Relaxed structures: Be3Tl on amorphous Al2O3

The learned potential PET-MAD made the oxide and the electrode by melting and quenching. DFT then relaxed the atoms toward forces of 0.1 eV/Å.

A periodic stack of oxide and electrode (Al58Be68O87Tl23), relaxed in r2SCAN:
236
Lattice="10.5 0 0 0 10.5 0 0 0 28.3982" pbc="T T T"
O 4.438 10.009 0.148
O 0.797 6.576 0.161
O 8.866 2.191 0.257
Al 1.57 2.84 0.426
O 9.023 5.647 0.403
O 6.388 6.489 0.386
O 8.794 8.139 0.366
Al 8.396 9.927 0.508
O 3.363 2.347 0.636
Al 4.67 1.114 0.681
O 0.208 3.854 1.028
O 1.819 9.26 1.036
Al 5.053 5.583 1.109
Al 7.417 7.536 1.323
O 1.02 1.291 1.362
O 3.429 6.154 1.455
O 6.882 9.15 1.516
Al 10.415 5.496 1.575
O 8.464 0.373 2.046
Al 8.946 2.072 2.019
O 5.705 1.142 2.111
O 5.677 4.822 2.518
O 7.647 3.191 2.58
O 1.045 6.119 2.782
Al 1.939 9.272 2.768
Al 6.819 10.315 2.837
O 7.295 6.828 2.948
Al 0.961 1.104 3.133
Al 7.545 4.949 3.097
O 9.298 5.329 3.118
Al 2.741 6.255 3.082
Al 6.278 2.306 3.314
O 10.138 2.289 3.286
O 2.634 0.275 3.418
O 0.327 9.855 3.393
O 2.657 7.938 3.699
O 3.174 4.907 4.137
O 5.965 9.184 4.081
Al 5.006 4.742 4.181
Al 0.008 5.992 4.227
O 7.074 1.018 4.251
O 4.985 2.959 4.303
Al 6.465 7.494 4.347
O 5.057 6.479 4.689
O 6.924 4.664 4.755
Al 10.441 2.904 4.921
O 1.323 1.79 4.962
Al 10.445 9.288 5.027
O 0.625 4.556 5.06
O 0.291 7.525 5.082
Al 2.507 0.537 5.198
Al 2.258 8.021 5.506
Al 5.222 9.829 5.623
O 4.169 0.79 5.739
O 8.894 2.628 5.689
O 1.569 9.632 5.781
O 9.015 9.919 5.785
Al 2.315 4.679 5.85
O 7.212 7.494 5.937
Al 7.747 1.076 5.969
Al 4.818 2.444 6.01
Al 7.615 3.792 6.129
O 4.049 8.566 6.062
O 2.672 6.437 6.199
Al 4.405 6.856 6.313
O 6.505 2.451 6.47
O 3.733 3.727 6.582
O 6.635 10.175 6.603
Al 7.893 8.935 6.77
O 8.078 4.971 7.324
O 5.389 6.109 7.496
Al 7.152 6.479 7.652
O 8.172 7.901 8.139
Be 3.575 3.838 8.243
Tl 0.953 3.941 8.205
Tl 8.76 1.489 8.713
Be 8.553 4.545 8.796
Be 4.915 5.726 9.026
Tl 3.093 0.628 9.074
Tl 5.435 3.122 9.736
Tl 0.538 6.834 9.692
Be 8.2 7.512 9.698
Tl 3.361 7.94 9.843
Be 6.992 5.656 10.131
Be 10.087 3.412 10.198
Be 3.104 4.877 10.167
Be 5.911 7.454 10.181
Tl 6.244 9.998 10.236
Be 1.939 2.964 10.285
Be 0.479 1.225 10.395
Tl 9.572 9.48 10.542
Be 7.886 3.484 10.583
Be 9.079 5.403 10.784
Be 1.64 9.695 11.194
Be 5.065 5.845 11.306
Be 9.053 1.785 11.354
Be 1.071 4.749 11.449
Be 6.793 1.773 11.521
Be 4.602 1.637 11.637
Be 2.277 1.28 11.745
Be 7.144 7.075 11.745
Be 3.756 10.126 11.882
Be 0.598 2.618 12.036
Be 2.87 3.445 12.09
Be 5.018 8.123 12.264
Be 3.084 5.843 12.365
Be 0.195 0.493 12.506
Be 2.747 8.223 12.586
Be 0.59 8.76 12.943
Be 5.619 0.316 13.022
Tl 9.692 6.577 12.958
Be 2.079 10.201 13.237
Tl 7.838 3.864 13.365
Be 3.637 1.202 13.516
Tl 4.658 4.261 13.694
Be 1.422 1.643 13.792
Tl 8.233 0.109 13.928
Be 4.005 9.447 13.94
Tl 0.613 3.974 14.124
Be 3.899 7.305 14.126
Tl 6.696 7.405 14.1
Be 1.933 6.359 14.206
Be 2.034 8.578 14.591
Be 0.282 10.166 14.619
Be 0.092 7.894 14.92
Be 5.99 3.982 15.83
Be 3.606 6.016 15.789
Be 8.798 7.117 15.773
Tl 5.411 0.077 15.909
Be 10.475 5.761 15.913
Tl 2.413 1.333 16.14
Be 3.836 3.727 16.076
Be 1.901 4.834 16.146
Be 7.039 5.992 16.168
Be 1.741 7.096 16.174
Be 9.304 9.199 16.157
Tl 8.811 3.129 16.34
Be 5.253 7.381 16.288
Be 3.375 8.469 16.258
Be 1.119 9.22 16.433
Be 7.2 8.34 16.561
Be 10.297 0.511 16.748
Be 5.186 5.467 17.145
Be 10.382 7.49 17.107
Be 8.81 5.962 17.599
Be 8.329 10.29 17.703
Be 5.054 3.466 17.824
Be 3.549 6.855 17.771
Be 6.924 4.644 17.918
Be 3.2 4.694 17.862
Be 1.126 5.873 17.872
Be 6.799 6.77 18.083
Be 8.592 8.128 18.063
Be 1.693 7.969 18.214
Be 10.304 9.365 18.244
Tl 6.677 1.673 18.34
Tl 5.22 8.884 18.828
Tl 2.266 10.382 18.931
Tl 0.015 3.873 19.023
Be 4.938 5.289 19.162
Be 10.227 7.28 19.266
Be 2.447 6.217 19.436
Tl 9.521 0.99 19.811
Tl 3.454 2.577 19.908
O 5.067 5.144 20.735
O 10.015 7.286 20.884
O 2.386 5.996 20.968
O 6.101 1.627 21.311
Al 6.708 5.426 21.29
O 8.262 4.797 21.476
O 6.896 7.178 21.517
Al 0.928 6.636 21.727
Al 8.589 7.839 21.85
Al 3.74 5.326 21.889
O 8.105 9.482 22.039
Al 7.012 0.31 22.102
O 0.433 5.12 22.598
Al 5.711 7.988 22.593
Al 6.146 2.686 22.696
O 4.223 6.903 22.722
O 5.471 9.755 22.788
Al 9.192 5.006 22.895
O 6.045 4.508 23.076
O 1.454 7.643 23.088
O 3.061 4.304 23.261
O 7.455 1.571 23.354
O 9.175 6.932 23.435
O 4.857 2.029 23.821
Al 4.539 0.191 23.947
Al 1.408 4.643 23.98
O 6.492 7.35 24.041
O 9.056 3.792 24.075
Al 2.921 7.058 24.056
O 2.843 0.655 24.336
Al 3.143 2.626 24.319
Al 5.821 5.713 24.414
Al 0.133 7.401 24.541
Al 8.417 2.305 24.613
O 1.445 3.06 24.728
O 1.483 6.147 24.954
O 3.374 8.569 24.988
O 0.425 9.182 25.068
O 4.264 6.167 25.168
Al 2.097 9.821 25.282
O 9.709 1.304 25.386
Al 7.674 7.486 25.409
O 5.348 0.197 25.546
O 8.049 9.328 25.531
Al 5.422 1.958 25.823
O 6.952 5.761 25.828
O 7.147 2.311 25.863
O 3.944 2.94 25.915
Al 9.607 10.091 25.939
Al 0.339 2.594 26.037
O 9.423 7.163 26.071
Al 4.425 7.601 26.163
Al 6.571 9.807 26.45
O 6.038 8.152 26.527
O 10.003 3.934 26.648
O 2.108 9.963 27.028
O 1.184 1.847 27.369
Al 6.59 5.28 27.457
Al 3.903 3.384 27.643
O 3.342 7.439 27.557
O 7.309 0.259 27.719
O 5.457 2.072 27.723
Al 7.322 2.124 27.691
O 9.904 10.151 27.721
Al 9.745 6.975 27.807
O 7.443 3.899 27.924
O 2.384 4.327 27.927
O 4.923 4.792 27.926
Al 9.247 3.922 28.174
Al 3.066 9.081 28.226
Al 0.985 0.248 28.275
Al 2.43 6.044 28.278

A periodic stack of oxide and electrode (Al58Be68O87Tl23), relaxed in r2SCAN:
236
Lattice="10.5 0 0 0 10.5 0 0 0 28.1088" pbc="T T T"
O 2.217 1.928 0.071
O 5.114 1.254 0.164
O 6.672 7.814 0.343
O 2.054 10.011 0.323
Al 8.298 1.506 0.598
Al 2.006 8.073 0.571
Al 0.199 10.128 0.715
O 3.878 8.128 0.854
O 5.093 3.885 1.008
O 10.479 3.344 1.067
Al 1.139 4.824 1.204
Al 6.618 4.811 1.194
O 1.977 6.495 1.413
Al 2.301 1.004 1.534
O 0.385 8.486 1.494
O 10.127 5.562 1.944
Al 7.024 7.658 2.092
O 0.719 0.667 2.229
O 8.512 1.245 2.257
Al 9.411 3.97 2.342
Al 3.993 3.583 2.382
O 7.665 4.053 2.369
O 6.313 6.077 2.358
O 2.44 4.428 2.548
Al 4.265 8.458 2.537
O 3.489 1.853 2.624
Al 10.25 7.211 2.576
O 5.956 8.836 2.921
O 8.555 7.652 2.999
Al 2.407 6.154 3.078
Al 9.869 1.237 3.341
O 3.404 9.758 3.404
O 3.842 7.047 3.53
O 9.869 3.043 3.787
O 4.905 4.111 3.806
Al 6.815 4.922 3.89
O 0.972 6.818 3.859
Al 3.958 0.868 3.995
O 5.675 0.767 4.549
O 8.642 5.432 4.551
Al 6.122 9.524 4.604
O 9.766 0.291 4.761
O 6.462 6.494 4.879
Al 8.193 7.197 4.862
O 7.215 3.438 4.983
Al 8.968 3.794 5.149
Al 4.775 6.923 5.126
Al 3.936 4.115 5.349
O 7.585 8.978 5.289
Al 3.052 9.328 5.319
O 4.749 8.697 5.444
O 3.035 0.605 5.497
O 2.376 3.28 5.51
Al 6.263 2.139 5.654
Al 0.776 7.021 5.664
O 9.702 7.869 5.653
O 3.904 5.707 5.921
Al 9.189 9.61 5.857
O 1.949 8.263 5.967
O 4.692 2.731 6.18
O 0.702 5.441 6.363
O 9.798 3.025 6.534
Al 1 3.777 6.585
Al 3.085 1.957 6.715
O 7.255 1.638 6.985
O 9.213 10.41 7.467
Al 9.017 1.728 7.595
O 1.765 2.68 7.784
Be 6.742 1.578 8.459
Tl 8.245 7.28 8.535
Tl 4.146 0.696 8.91
Be 8.665 10.273 9.021
Tl 7.699 4.38 9.106
Tl 4.501 4.405 9.211
Be 1.845 2.33 9.286
Tl 5.258 8.376 9.468
Tl 0.773 9.154 9.759
Be 8.298 1.881 9.972
Be 6.724 0.285 10.185
Be 10.434 1.402 10.315
Be 5.882 2.337 10.292
Tl 2.587 6.499 10.46
Be 7.76 8.824 10.57
Tl 10.474 5.038 10.737
Be 3.45 2.529 10.8
Be 2.034 0.928 10.883
Be 4.8 0.761 11.358
Be 1.303 2.83 11.418
Be 8.299 6.414 11.415
Be 9.588 2.727 11.872
Tl 6.534 4.579 12.075
Tl 9.24 10.422 12.13
Be 6.796 1.557 12.159
Be 4.894 2.742 12.292
Be 6.458 9.897 12.257
Tl 2.932 9.419 12.352
Tl 5.379 7.376 12.589
Be 7.953 8.182 12.556
Be 3.033 1.656 12.806
Be 0.687 1.446 12.938
Be 8.967 4.638 12.899
Tl 0.23 7.441 13.113
Tl 2.928 4.962 13.248
Be 5.065 0.828 13.442
Be 0.111 3.484 13.658
Be 8.47 2.582 13.754
Be 8.013 6.361 13.779
Be 6.22 2.706 14.012
Be 7.117 0.663 14.152
Be 4.082 2.578 14.474
Be 1.924 2.561 14.699
Be 7.581 4.364 14.8
Be 9.704 5.406 14.802
Be 3.331 0.578 14.888
Tl 7.853 8.778 14.89
Tl 0.462 0.054 15.115
Tl 3.196 8.099 15.145
Be 5.48 1.28 15.44
Be 1.028 4.5 15.487
Be 7.463 2.273 15.67
Tl 5.431 5.953 15.706
Be 9.335 3.484 15.833
Be 0.959 6.776 15.91
Be 5.519 3.299 15.954
Be 3.306 4.081 16.171
Be 8.045 5.979 16.189
Be 7.012 0.11 16.373
Be 9.478 7.552 16.505
Be 4.681 10.206 16.493
Be 3.792 1.92 16.755
Be 10.049 5.435 16.864
Be 2.535 10 17.048
Be 8.88 1.582 17.104
Be 0.655 8.801 17.053
Be 1.767 5.382 17.362
Be 7.515 8.486 17.388
Be 5.896 1.55 17.573
Be 2.355 7.655 17.613
Tl 0.552 2.891 17.725
Be 4.941 3.669 17.921
Be 10.379 0.266 17.983
Be 4.315 8.522 17.975
Be 3.737 5.894 18.079
Be 8.578 6.727 18.216
Be 0.352 6.989 18.167
Be 6.021 9.871 18.196
Be 2.915 3.657 18.346
Be 8.145 10.45 18.281
Tl 7.645 3.665 18.377
Be 9.535 8.745 18.424
Be 4.038 0.162 18.5
Be 2.358 1.317 18.458
Tl 6.103 6.506 18.941
Be 1.486 9.478 19.074
Be 4.369 2.149 19.318
Be 7.594 8.626 19.521
Be 4.385 4.656 19.833
Tl 2.262 6.485 20.156
Tl 9.757 6.353 20.531
O 1.649 9.817 20.697
Al 3.048 0.508 20.759
O 4.5 1.935 20.967
O 7.421 8.669 21.063
O 9.831 3.26 21.242
O 7.302 0.943 21.32
O 4.444 4.454 21.394
O 2.079 1.873 21.634
Al 8.656 2.079 21.7
Al 7.189 7.023 21.791
O 4.36 10.104 21.779
O 9.65 0.614 21.886
Al 5.633 0.904 21.874
Al 3.454 3.04 21.967
Al 8.309 9.867 22.003
Al 0.485 9.984 21.999
Al 0.81 3.079 22.105
O 5.343 7.224 22.13
O 9.845 8.668 22.338
O 2.07 4.312 22.426
O 6.938 5.216 22.461
Al 5.211 5.517 22.523
Al 4.306 8.565 22.67
O 2.717 8.258 23.272
O 8.119 2.662 23.355
Al 9.592 7.184 23.396
O 5.76 1.561 23.493
O 7.813 7.412 23.504
O 7.495 10.026 23.579
Al 7.968 4.434 23.654
O 0.955 10.42 23.697
O 3.678 2.96 23.794
O 0.37 2.833 23.854
O 9.557 5.321 23.909
Al 2.922 4.54 23.966
O 4.482 5.422 24.149
O 5.163 8.978 24.214
Al 7.415 1.187 24.31
Al 1.573 8.887 24.372
Al 6.923 8.557 24.549
Al 0.182 1.247 24.632
O 0.198 7.792 24.73
Al 4.845 2.142 24.93
Al 0.135 4.286 24.89
O 9.053 0.827 25.213
O 1.768 5.048 25.182
O 7.221 4.548 25.27
Al 4.117 9.694 25.414
O 3.816 0.923 25.725
Al 5.466 5.317 25.734
O 6.375 1.204 25.796
O 2.414 9.451 25.812
O 6.174 7.009 25.928
O 7.9 8.802 26.021
O 1.087 1.583 26.081
O 5 3.542 26.196
O 9.835 3.699 26.381
Al 10.441 7.651 26.497
Al 8.852 10.239 26.625
Al 2.387 0.645 26.823
Al 8.18 4.273 26.783
Al 2.387 5.693 26.793
O 9.2 6.498 26.814
O 4.113 6.131 26.91
O 5.034 9.283 26.852
Al 7.601 7.181 27.003
O 1.547 7.231 27.129
Al 6.005 0.208 27.249
O 10.193 9.248 27.224
Al 0.59 2.675 27.572
Al 5.023 7.637 27.551
Al 5.551 2.818 27.739
O 1.66 4.412 27.696
O 7.149 5.391 27.744
O 7.622 0.077 27.896
O 7.446 2.91 27.876
O 9.894 1.095 27.964

A periodic stack of oxide and electrode (Al58Be68O87Tl23), relaxed in r2SCAN:
236
Lattice="10.5 0 0 0 10.5 0 0 0 28.5869" pbc="T T T"
O 8.411 8.307 0.004
O 0.101 10.414 0.12
O 6.106 0.07 0.387
O 5.822 7.443 0.42
O 8.267 1.818 0.486
Al 6.666 5.929 0.674
Al 6.743 8.901 0.686
Al 9.555 7.131 0.812
Al 9.768 1.086 0.999
Al 2.388 1.417 1.439
Al 3.74 6.076 1.411
O 5.32 5.133 1.6
Al 2.001 8.622 1.572
O 8.158 6.329 1.671
Al 7.164 0.918 1.8
O 0.554 7.494 1.793
O 0.644 1.808 1.963
O 3.283 2.736 2.022
O 2.418 5.242 2.235
O 3.386 7.679 2.303
O 2.378 10.276 2.273
O 6.974 9.531 2.373
O 6.257 2.225 2.467
O 8.908 0.701 2.553
Al 5.657 3.791 2.84
Al 1.139 6.086 3.152
Al 2.709 3.704 3.32
Al 8.273 5.916 3.379
Al 10.233 1.333 3.489
O 9.977 5.474 3.472
O 7.097 4.585 3.758
Al 2.345 0.191 4.026
O 4.325 4.202 3.998
Al 6.873 8.857 3.973
O 8.033 7.477 4.22
Al 3.576 7.833 4.15
O 1.718 7.334 4.327
O 5.423 7.895 4.311
O 0.598 0.042 4.42
O 2.625 1.894 4.386
O 1.521 4.556 4.371
O 9.823 2.653 4.535
Al 10.361 4.34 4.906
O 3.275 9.49 4.887
O 6.959 10.156 5.314
Al 7.246 4.337 5.55
Al 4.179 4.919 5.593
O 3.757 6.635 5.6
O 5.251 2.144 5.686
O 8.76 5.328 5.669
Al 3.551 2.164 5.87
Al 8.609 7.123 5.931
O 10.061 8.115 5.86
Al 5.452 7.177 6.018
Al 1.237 7.386 6.036
Al 0.095 9.834 6.005
Al 6.661 1.32 6.123
O 5.86 5.325 6.101
O 7.791 2.72 6.189
Al 9.555 2.279 6.315
O 3.12 3.803 6.452
O 0.178 3.611 6.648
O 7.107 7.725 6.642
O 9.706 0.618 6.691
O 1.588 9.029 6.812
Al 3.359 9.613 6.809
O 2.994 0.869 6.922
O 4.907 8.751 6.857
Al 6.541 9.371 6.917
O 1.341 6.052 7.147
Al 1.648 4.283 7.448
O 6.564 0.429 7.711
Be 2.799 1.048 8.484
Be 1.796 8.95 8.531
Be 1.537 6.479 8.748
Tl 9.178 7.346 8.984
Be 5.965 0.68 9.136
Be 3.233 3.283 9.108
Tl 5.754 3.759 9.22
Tl 8.846 4.386 9.338
Be 3.243 7.674 9.346
Be 3.811 5.458 9.57
Be 3.437 9.844 9.554
Be 1.768 4.473 9.882
Be 4.205 1.546 9.991
Tl 5.745 7.171 10.185
Be 1.316 10.31 10.208
Be 0.965 8.011 10.256
Tl 9.176 1.671 10.526
Be 2.201 2.151 10.495
Be 9.575 9.55 10.479
Be 0.39 5.855 10.742
Be 2.464 6.422 10.85
Be 6.205 1.788 11.041
Be 7.73 8.424 10.969
Be 5.127 10.452 10.987
Be 7.376 10.485 10.995
Be 3.374 3.971 11.15
Be 2.742 8.655 11.27
Be 0.5 3.433 11.434
Be 2.88 0.352 11.614
Be 9.706 7.684 11.668
Be 0.826 1.214 11.936
Be 4.268 5.76 11.979
Be 4.229 2.126 12.053
Be 0.619 9.373 12.1
Tl 6.467 4.258 12.29
Be 1.219 7.203 12.297
Be 1.852 5.074 12.368
Be 8.83 9.576 12.453
Be 2.186 2.843 12.596
Tl 9.498 5.129 12.893
Tl 4.311 9.025 13.192
Be 3.752 4.116 13.291
Be 0.173 2.784 13.5
Be 2.985 6.616 13.513
Tl 7.577 7.673 13.564
Tl 6.837 0.571 13.669
Be 4.924 5.709 14.16
Tl 10.221 0.224 14.347
Tl 3.327 1.444 14.424
Tl 8.213 2.945 14.879
Tl 1.853 4.619 15.041
Tl 1.346 8.257 14.977
Be 5.708 9.239 15.229
Be 4.73 3.795 15.28
Be 4.018 7.639 15.259
Be 6.185 7.074 15.43
Be 0.536 2.188 15.627
Be 6.531 5.015 15.553
Tl 9.518 6.137 15.939
Be 4.706 5.862 16.517
Be 3.929 9.93 16.488
Tl 8.587 9.177 16.598
Be 4.883 1.887 16.696
Be 2.471 1.434 16.754
Be 5.267 8.146 16.945
Be 7.881 4.281 17.027
Be 1.461 3.281 17.13
Be 5.946 10.258 17.114
Be 9.836 3.53 17.161
Be 3.605 3.671 17.221
Be 5.708 3.92 17.19
Be 6.535 5.911 17.72
Be 0.432 1.691 17.775
Tl 2.51 7.268 17.79
Be 3.995 0.734 18.152
Tl 8.1 2 18.343
Be 4.635 9.319 18.66
Be 2.531 2.27 18.773
Be 4.766 2.762 18.79
Be 4.696 4.995 18.752
Be 5.929 0.934 18.858
Be 5.026 7.086 18.853
Tl 1.825 10.047 18.884
Tl 1.252 4.74 19.233
Tl 8.858 5.348 19.199
Tl 6.971 8.597 19.24
Be 10.145 0.827 19.576
Be 4.182 1.338 20.102
Be 6.343 5.93 20.088
Be 3.422 6.164 20.122
Be 3.472 3.772 20.187
O 9.542 0.515 20.973
Al 8.386 9.537 21.24
Al 8 1.937 21.273
O 6.58 5.86 21.639
O 3.035 6.586 21.614
O 10.018 8.717 21.625
O 4.441 1.131 21.806
O 6.711 3.148 21.783
O 3.655 3.787 21.805
O 7.212 0.35 21.879
O 2.308 9.7 21.914
O 1.156 1.496 22.053
O 5.001 8.666 22.086
Al 0.48 10.166 22.087
O 9.089 3.085 22.201
Al 5.081 2.873 22.268
Al 3.235 8.236 22.311
Al 2.746 0.858 22.412
Al 6.247 7.387 22.483
Al 5.639 10.308 22.459
Al 7.723 4.528 22.55
Al 2.715 5.073 22.565
O 7.775 8.281 22.555
Al 9.379 7.508 22.709
Al 0.238 2.838 22.785
O 9.105 5.757 22.767
O 1.057 4.488 22.961
Al 10.439 5.515 23.943
O 0.159 7.265 23.946
O 0.479 9.989 23.873
O 5.034 2.75 24.021
O 2.861 7.925 23.998
O 2.819 1.069 24.143
O 3.48 5.249 24.143
O 7.148 4.672 24.197
O 5.742 7.138 24.155
O 5.332 10.417 24.17
O 0.225 2.314 24.464
Al 4.053 6.844 24.918
Al 1.187 8.396 24.928
Al 1.218 0.74 24.965
Al 4.373 1.345 24.999
Al 4.467 4.076 25.113
Al 6.664 5.967 25.206
O 10.271 4.911 25.557
Al 5.529 9.461 25.729
O 1.827 9.777 25.949
O 3.676 2.793 26.027
O 5.122 5.478 25.957
Al 0.1 3.146 26.075
O 8.068 6.554 26.176
O 1.946 6.97 26.232
O 4.4 8.124 26.226
O 7.127 9.159 26.227
O 10.175 8.623 26.445
O 4.769 0.387 26.471
O 1.054 1.631 26.586
Al 8.478 8.263 26.749
O 9.052 3.338 26.947
Al 8.993 5.191 26.968
Al 2.462 2.497 27.224
O 1.487 3.979 27.267
Al 3.127 7.758 27.36
Al 0.833 9.612 27.398
Al 1.434 5.728 27.458
O 5.992 2.574 27.688
Al 5.07 1.169 28.014
Al 7.606 3.031 27.968
O 10.223 6.045 28.087
O 7.553 4.847 28.171
O 3.215 1.419 28.421
O 2.985 6.273 28.385
O 2.183 8.823 28.406

A periodic stack of oxide and electrode (Al58Be68O87Tl23), relaxed in r2SCAN:
236
Lattice="10.5 0 0 0 10.5 0 0 0 27.9973" pbc="T T T"
O 8.086 0.416 0.259
Al 4.739 5.094 0.448
Al 7.498 6.988 0.417
O 5.147 3.316 0.61
O 5.747 6.488 0.569
O 3.023 5.237 0.929
O 3.588 8.434 0.956
O 4.411 0.669 1.227
Al 1.931 7.549 1.192
O 0.487 6.242 1.307
Al 0.56 2.032 1.388
Al 6.749 3.114 1.443
O 6.892 8.565 1.352
Al 2.791 10.134 1.382
Al 5.192 8.012 1.715
Al 8.351 0.627 1.938
O 1.352 3.474 1.866
O 1.929 1.084 2.024
O 1.316 9.073 2.006
O 8.207 6.639 2.121
O 6.837 1.508 2.33
O 9.627 1.793 2.43
Al 1.893 5.093 2.443
O 9.06 9.637 2.468
O 6.612 4.392 2.559
Al 9.829 6.197 2.687
O 2.463 6.812 2.827
Al 7.999 8.285 2.827
Al 5.285 0.723 2.935
O 5.034 9.46 2.973
Al 2.51 2.499 3.092
O 5.416 7.033 3.272
Al 0.152 9.164 3.448
O 3.048 4.195 3.496
O 4.069 1.805 3.665
O 0.343 5.146 3.676
Al 6.369 5.584 3.767
O 9.62 7.632 3.771
Al 10.097 1.728 4.15
O 1.273 2.187 4.359
Al 5.51 8.527 4.393
Al 2.693 7.415 4.451
O 7.29 8.345 4.519
O 10.103 0.009 4.558
O 5.938 0.605 4.807
O 1.313 8.454 4.756
O 7.719 5.697 5.037
Al 3.638 4.616 5.093
O 5.311 5.079 5.14
O 8.829 2.341 5.223
O 3.967 8.4 5.322
Al 4.532 1.804 5.446
Al 0.727 5.164 5.42
O 2.419 5.907 5.446
Al 8.665 7.251 5.382
Al 7.22 1.538 5.652
O 6.054 2.796 6.014
O 3.342 3.148 5.994
O 3.136 0.728 6.102
Al 1.834 2.141 6.068
O 10.264 6.431 6.127
Al 6.738 4.531 6.288
Al 0.582 7.995 6.329
O 9.443 8.668 6.344
Al 9.597 10.401 6.286
O 0.616 3.695 6.384
O 0.323 1.225 6.696
Al 3.353 9.56 6.706
O 8.043 0.527 6.842
Al 9.609 2.898 6.981
O 1.731 8.888 7.329
O 8.096 3.826 7.36
Tl 6.042 6.673 8.078
Be 0.294 1.022 8.258
Be 8.132 0.733 8.452
Tl 5.463 9.73 8.501
Be 7.856 3.063 8.759
Be 1.221 9.493 8.758
Tl 8.449 8.153 9.233
Tl 3.233 5.773 9.252
Be 9.627 2.033 9.569
Be 9.818 10.286 9.622
Be 6.455 1.532 9.792
Be 1.216 0.824 10.032
Tl 3.718 1.879 10.007
Tl 5.845 4.229 10.318
Tl 0.511 6.94 10.387
Tl 3.085 8.96 10.373
Tl 0.878 3.636 10.603
Be 7.952 0.201 10.903
Be 8.139 2.456 10.943
Be 5.418 10.383 11.08
Tl 5.953 7.566 11.16
Be 0.56 9.556 11.227
Be 10.003 0.994 11.484
Be 2.166 0.584 12.007
Be 6.656 1.381 12.047
Tl 3.555 6.127 12.692
Be 4.069 9.504 12.72
Be 1.985 8.922 12.789
Be 4.571 1.054 12.87
Be 6.275 10.037 13.017
Tl 3.018 3.155 13.137
Tl 7.254 4.04 13.058
Be 10.437 8.184 13.106
Tl 10.228 5.325 13.24
Be 8.408 0.453 13.257
Be 0.408 10.385 13.305
Tl 7.975 7.769 13.364
Be 2.658 0.208 14.028
Be 6.311 1.488 14.284
Tl 10.127 2.383 14.302
Be 3.263 8.598 14.525
Be 1.626 6.757 14.645
Be 5.26 4.153 14.706
Be 1.055 8.833 14.711
Be 4.828 10.264 14.692
Be 5.768 8.302 14.838
Be 9.503 9.593 14.799
Be 1.605 4.287 15.039
Be 6.405 6.164 15.046
Be 4.312 1.855 15.089
Be 7.243 10.074 15.078
Be 10.048 7.541 15.406
Be 4.101 6.776 15.47
Be 0.911 0.239 15.619
Be 8.638 5.89 15.554
Be 2.203 1.882 15.718
Be 7.159 4.314 15.9
Be 3.49 3.63 15.978
Be 7.783 8.02 16.064
Be 3.106 10.402 16.078
Be 0.228 5.645 16.239
Be 5.781 0.876 16.347
Be 2.223 7.877 16.371
Be 5.487 3.038 16.511
Be 2.513 5.523 16.484
Be 4.242 8.708 16.488
Be 5.101 5.146 16.69
Be 5.732 7.316 16.778
Be 6.283 9.379 16.908
Be 3.828 1.824 17.214
Be 7.319 6.04 17.192
Tl 8.695 1.932 17.309
Be 8.893 4.664 17.307
Be 9.255 6.913 17.403
Be 1.977 0.666 17.675
Be 3.735 6.924 17.674
Tl 10.151 9.517 17.703
Be 4.557 10.389 17.821
Tl 1.036 3.319 18.102
Be 6.779 4.163 18.138
Be 2.854 9.151 18.076
Be 7.162 7.779 18.323
Be 5.051 8.427 18.51
Be 5.734 6.223 18.646
Tl 1.234 6.679 18.684
Tl 5.82 1.859 18.987
Tl 3.866 4.368 19.19
Be 8.113 5.79 19.168
Be 3.294 0.284 19.486
Tl 7.639 10.008 19.584
Be 6.119 7.446 20.401
O 9.015 5.737 20.488
O 2.864 0.436 20.996
O 10.495 0.482 21.003
Al 10.222 7.086 21.063
Al 1.308 10.005 21.431
O 1.213 8.236 21.453
Al 8.886 4.535 21.735
O 10.088 3.204 21.839
Al 9.485 1.453 21.946
O 6.068 7.57 21.924
O 9.05 8.052 21.942
O 7.75 1.225 22.008
O 4.899 2.76 22.012
Al 3.463 1.709 22.05
O 0.733 5.875 22.164
O 2.523 3.193 22.331
O 7.364 3.969 22.346
Al 6.582 2.433 22.389
Al 1.038 4.087 22.464
Al 2.054 7.16 22.649
O 3.323 5.851 22.704
Al 7.586 8.124 22.804
Al 4.064 4.2 22.856
O 3.541 8.283 22.889
Al 4.778 6.945 23.128
O 1.563 10.277 23.243
O 9.049 5.341 23.305
O 5.529 5.252 23.389
O 3.936 0.84 23.604
O 9.502 0.899 23.686
Al 3.189 9.743 23.735
Al 7.329 5.241 23.796
O 7.088 9.403 23.984
Al 7.752 0.56 24.142
O 6.457 1.833 24.107
O 0.875 4.384 24.193
Al 10.45 5.968 24.186
O 7.43 6.998 24.159
O 1.163 7.353 24.333
Al 0.481 0.469 24.448
O 4.241 3.565 24.583
Al 4.826 1.912 24.763
O 5.037 7.012 25.01
O 1.137 1.892 25.337
Al 5.081 5.124 25.279
Al 6.543 8.012 25.365
O 3.108 9.181 25.405
O 6.874 4.746 25.548
Al 0.383 3.518 25.61
O 9.753 5.809 25.782
Al 1.484 8.391 25.807
O 8.04 0.514 25.92
O 0.625 9.967 25.88
O 9.218 3.108 25.969
O 4.62 1.197 26.377
O 5.724 9.338 26.511
Al 8.276 4.489 26.647
Al 4.097 9.941 26.66
O 4.11 4.92 26.765
Al 1.415 0.997 26.872
O 7.719 8.031 26.854
O 0.956 4.51 27.013
Al 8.709 1.738 27.114
Al 7.38 9.781 27.122
O 1.261 7.451 27.311
Al 10.486 6.053 27.422
O 2.621 2.491 27.546
Al 2.575 4.253 27.501
O 2.602 10.389 27.592
O 10.487 1.54 27.805
O 8.677 5.695 27.898
Al 4.227 1.914 27.989
O 7.803 3.1 27.982
